Relaxed structures: Fm-3m MnSe(100) on F-43m GaAs(110)

3 cells of MnSe(100) on 4 of GaAs(110), with [01-1] along [1-10]; the film is strained by +4.7% and −1.4% in the plane and −0.8% along its normal. The learned potential PET-MAD placed the film on the substrate, for up to three pairs of terminations. DFT then relaxed up to 6 Å on each side of the interface, with the rest of the substrate held and the rest of the film rigid, and the same atoms of each slab alone.

The interface (48 As, 48 Ga, 54 Mn and 54 Se atoms), relaxed in r2SCAN+rVV10:
204
Lattice="7.9899 0 0 0 11.2994 0 0 0 60.48" pbc="T T F"
As 3.987 1.229 6.988
As 7.982 1.229 6.988
As 3.987 6.878 6.988
As 7.982 6.878 6.988
Ga 1.99 2.421 7.657
Ga 5.985 2.421 7.657
Ga 1.99 8.071 7.657
Ga 5.985 8.071 7.657
Ga 3.994 0.015 9.141
Ga 7.989 0.015 9.141
Ga 3.994 5.665 9.141
Ga 7.989 5.665 9.141
As 1.995 4.246 9.241
As 5.99 4.246 9.241
As 1.995 9.896 9.241
As 5.99 9.896 9.241
As 3.994 1.387 11.207
As 7.989 1.387 11.207
Ga 1.997 2.811 11.239
Ga 5.992 2.811 11.239
As 3.994 7.037 11.207
As 7.989 7.037 11.207
Ga 1.997 8.46 11.239
Ga 5.992 8.46 11.239
Ga 0 0 13.221
Ga 3.995 0 13.221
As 1.998 4.237 13.221
As 5.992 4.237 13.221
Ga 0 5.65 13.221
Ga 3.995 5.65 13.221
As 1.998 9.887 13.221
As 5.992 9.887 13.221
As 0 1.412 15.218
As 3.995 1.412 15.218
Ga 1.998 2.825 15.218
Ga 5.992 2.825 15.218
As 0 7.062 15.218
As 3.995 7.062 15.218
Ga 1.998 8.475 15.218
Ga 5.992 8.475 15.218
Ga 0 0 17.215
Ga 3.995 0 17.215
As 1.998 4.237 17.215
As 5.992 4.237 17.215
Ga 0 5.65 17.215
Ga 3.995 5.65 17.215
As 1.998 9.887 17.215
As 5.992 9.887 17.215
As 0 1.412 19.213
As 3.995 1.412 19.213
Ga 1.998 2.825 19.213
Ga 5.992 2.825 19.213
As 0 7.062 19.213
As 3.995 7.062 19.213
Ga 1.998 8.475 19.213
Ga 5.992 8.475 19.213
Ga 0 0 21.21
Ga 3.995 0 21.21
As 1.998 4.237 21.21
As 5.992 4.237 21.21
Ga 0 5.65 21.21
Ga 3.995 5.65 21.21
As 1.998 9.887 21.21
As 5.992 9.887 21.21
As 0 1.412 23.208
As 3.995 1.412 23.208
Ga 1.998 2.825 23.208
Ga 5.992 2.825 23.208
As 0 7.062 23.208
As 3.995 7.062 23.208
Ga 1.998 8.475 23.208
Ga 5.992 8.475 23.208
As 1.997 4.165 25.248
As 5.992 4.165 25.248
Ga 0 5.577 25.171
Ga 3.995 5.577 25.171
As 1.997 9.967 25.155
As 5.992 9.967 25.155
Ga 0 0.072 25.258
Ga 3.995 0.072 25.258
Ga 1.998 8.461 27.033
Ga 5.993 8.46 27.033
As 0.001 7.106 27.054
As 3.995 7.106 27.054
As 0.001 1.408 27.376
As 3.996 1.408 27.376
Ga 1.999 2.847 27.355
Ga 5.994 2.847 27.356
Ga 0.002 5.713 29.018
Ga 3.997 5.713 29.019
Ga 3.993 10.903 29.066
Ga 7.987 10.903 29.066
As 1.995 9.567 29.167
As 5.99 9.566 29.167
As 1.999 4.37 29.272
As 5.994 4.371 29.272
Se 0.003 6.832 31.445
Se 3.998 6.833 31.445
Mn 2.001 8.663 31.622
Mn 5.996 8.663 31.622
Mn 2.02 4.817 31.837
Mn 6.015 4.817 31.837
Se 0.016 10.826 31.789
Se 4.011 10.826 31.79
Se 0.008 3.029 31.999
Se 4.003 3.029 31.999
Mn 2.028 1.279 32.093
Mn 6.023 1.279 32.094
Se 1.997 8.734 34.361
Se 5.991 8.734 34.361
Mn 3.988 3.111 34.542
Mn 7.983 3.111 34.542
Se 1.992 5.056 34.502
Se 5.987 5.056 34.502
Mn 3.989 6.872 34.477
Mn 7.984 6.872 34.476
Mn 3.985 10.639 34.487
Mn 7.979 10.639 34.487
Se 1.988 1.178 34.644
Se 5.983 1.178 34.644
Mn 1.993 1.222 37.187
Mn 5.988 1.222 37.187
Se 3.99 3.105 37.187
Se 7.985 3.105 37.187
Mn 1.993 4.988 37.187
Mn 5.988 4.988 37.187
Se 3.99 6.872 37.187
Se 7.985 6.872 37.187
Mn 1.993 8.755 37.187
Mn 5.988 8.755 37.187
Se 3.99 10.638 37.187
Se 7.985 10.638 37.187
Se 1.988 1.222 39.866
Se 5.983 1.222 39.866
Mn 3.986 3.105 39.866
Mn 7.98 3.105 39.866
Se 1.988 4.988 39.866
Se 5.983 4.988 39.866
Mn 3.986 6.872 39.866
Mn 7.98 6.872 39.866
Se 1.988 8.755 39.866
Se 5.983 8.755 39.866
Mn 3.986 10.638 39.866
Mn 7.98 10.638 39.866
Mn 1.983 1.222 42.545
Mn 5.978 1.222 42.545
Se 3.981 3.105 42.545
Se 7.976 3.105 42.545
Mn 1.983 4.988 42.545
Mn 5.978 4.988 42.545
Se 3.981 6.872 42.545
Se 7.976 6.872 42.545
Mn 1.983 8.755 42.545
Mn 5.978 8.755 42.545
Se 3.981 10.638 42.545
Se 7.976 10.638 42.545
Se 1.978 1.222 45.224
Se 5.973 1.222 45.224
Mn 3.976 3.105 45.224
Mn 7.971 3.105 45.224
Se 1.978 4.988 45.224
Se 5.973 4.988 45.224
Mn 3.976 6.872 45.224
Mn 7.971 6.872 45.224
Se 1.978 8.755 45.224
Se 5.973 8.755 45.224
Mn 3.976 10.638 45.224
Mn 7.971 10.638 45.224
Mn 1.974 1.222 47.903
Mn 5.969 1.222 47.903
Se 3.971 3.105 47.903
Se 7.966 3.105 47.903
Mn 1.974 4.988 47.903
Mn 5.969 4.988 47.903
Se 3.971 6.872 47.903
Se 7.966 6.872 47.903
Mn 1.974 8.755 47.903
Mn 5.969 8.755 47.903
Se 3.971 10.638 47.903
Se 7.966 10.638 47.903
Se 1.975 1.218 50.582
Se 5.97 1.218 50.582
Se 1.975 4.985 50.582
Se 5.97 4.985 50.582
Se 1.975 8.751 50.582
Se 5.97 8.751 50.582
Mn 3.973 3.105 50.685
Mn 7.969 3.105 50.685
Mn 3.973 6.871 50.685
Mn 7.969 6.871 50.685
Mn 3.973 10.638 50.685
Mn 7.969 10.638 50.685
Mn 1.972 1.222 53.202
Mn 5.967 1.221 53.203
Mn 1.972 4.988 53.202
Mn 5.967 4.988 53.203
Mn 1.972 8.754 53.202
Mn 5.967 8.754 53.203
Se 3.969 3.101 53.411
Se 7.964 3.101 53.411
Se 3.969 6.867 53.411
Se 7.964 6.867 53.411
Se 3.969 10.634 53.411
Se 7.964 10.634 53.411

The strained slab of Fm-3m MnSe(100) alone (54 Mn and 54 Se atoms), relaxed in r2SCAN+rVV10:
108
Lattice="7.9899 0 0 0 11.2994 0 0 0 35.84" pbc="T T F"
Se 0.003 3.102 7.102
Se 3.998 3.102 7.102
Se 0.006 6.868 7.102
Se 4 6.868 7.102
Se 0.006 10.635 7.102
Se 4.001 10.635 7.102
Mn 2.035 1.22 7.336
Mn 6.03 1.22 7.336
Mn 2.035 4.986 7.336
Mn 6.03 4.986 7.336
Mn 2.035 8.753 7.336
Mn 6.031 8.753 7.336
Mn 3.964 3.105 9.787
Mn 7.959 3.105 9.787
Mn 3.965 6.872 9.787
Mn 7.959 6.872 9.787
Mn 3.965 10.638 9.787
Mn 7.959 10.639 9.787
Se 1.981 1.221 9.906
Se 5.976 1.222 9.906
Se 1.981 4.988 9.906
Se 5.976 4.988 9.906
Se 1.982 8.754 9.906
Se 5.977 8.754 9.906
Mn 2.001 1.221 12.562
Mn 5.996 1.221 12.562
Se 0.004 3.104 12.562
Se 3.999 3.104 12.562
Mn 2.001 4.988 12.562
Mn 5.996 4.988 12.562
Se 0.004 6.871 12.562
Se 3.999 6.871 12.562
Mn 2.001 8.754 12.562
Mn 5.996 8.754 12.562
Se 0.004 10.637 12.562
Se 3.999 10.637 12.562
Se 1.996 1.221 15.241
Se 5.991 1.221 15.241
Mn 3.994 3.104 15.241
Mn 7.989 3.104 15.241
Se 1.996 4.988 15.241
Se 5.991 4.988 15.241
Mn 3.994 6.871 15.241
Mn 7.989 6.871 15.241
Se 1.996 8.754 15.241
Se 5.991 8.754 15.241
Mn 3.994 10.637 15.241
Mn 7.989 10.637 15.241
Mn 1.991 1.221 17.92
Mn 5.986 1.221 17.92
Se 3.989 3.104 17.92
Se 7.984 3.104 17.92
Mn 1.991 4.988 17.92
Mn 5.986 4.988 17.92
Se 3.989 6.871 17.92
Se 7.984 6.871 17.92
Mn 1.991 8.754 17.92
Mn 5.986 8.754 17.92
Se 3.989 10.637 17.92
Se 7.984 10.637 17.92
Se 1.987 1.221 20.599
Se 5.982 1.221 20.599
Mn 3.984 3.104 20.599
Mn 7.979 3.104 20.599
Se 1.987 4.988 20.599
Se 5.982 4.988 20.599
Mn 3.984 6.871 20.599
Mn 7.979 6.871 20.599
Se 1.987 8.754 20.599
Se 5.982 8.754 20.599
Mn 3.984 10.637 20.599
Mn 7.979 10.637 20.599
Mn 1.982 1.221 23.278
Mn 5.977 1.221 23.278
Se 3.979 3.104 23.278
Se 7.974 3.104 23.278
Mn 1.982 4.988 23.278
Mn 5.977 4.988 23.278
Se 3.979 6.871 23.278
Se 7.974 6.871 23.278
Mn 1.982 8.754 23.278
Mn 5.977 8.754 23.278
Se 3.979 10.637 23.278
Se 7.974 10.637 23.278
Se 1.983 1.217 25.956
Se 5.978 1.217 25.957
Se 1.983 4.984 25.956
Se 5.978 4.984 25.957
Se 1.983 8.75 25.956
Se 5.978 8.75 25.957
Mn 3.981 3.104 26.059
Mn 7.977 3.104 26.06
Mn 3.981 6.871 26.059
Mn 7.977 6.871 26.06
Mn 3.981 10.637 26.059
Mn 7.977 10.637 26.06
Mn 1.98 1.221 28.577
Mn 5.975 1.22 28.578
Mn 1.98 4.987 28.577
Mn 5.975 4.987 28.578
Mn 1.98 8.754 28.577
Mn 5.975 8.753 28.578
Se 3.977 3.1 28.786
Se 7.972 3.1 28.786
Se 3.977 6.867 28.786
Se 7.972 6.867 28.786
Se 3.977 10.633 28.786
Se 7.972 10.633 28.786
